Relaxed crystal structures

YNbC2 (P-6m2), relaxed in r2SCAN:
{"group": "P-6m2", "cell": {"a": 3.531, "c": 5.026}, "sites": [["Y", "1a", 0, 0, 0], ["Nb", "1f", "2/3", "1/3", 0.5], ["C", "2h", "1/3", "2/3", 0.3349]]}
